Relaxed crystal structures

MgCo2O4 (R3m), relaxed in r2SCAN:
{"group": "R3m", "cell": {"a": 5.729, "c": 14.113}, "sites": [["Mg", "3a", 0, 0, 0.126], ["Mg", "3a", 0, 0, 0.5054], ["Co", "3a", 0, 0, 0.8842], ["Co", "9b", 0.4984, 0.5016, 0.0061], ["O", "3a", 0, 0, 0.2685], ["O", "3a", 0, 0, 0.7452], ["O", "9b", 0.1816, 0.8184, 0.0793], ["O", "9b", 0.8235, 0.1765, 0.9324]]}
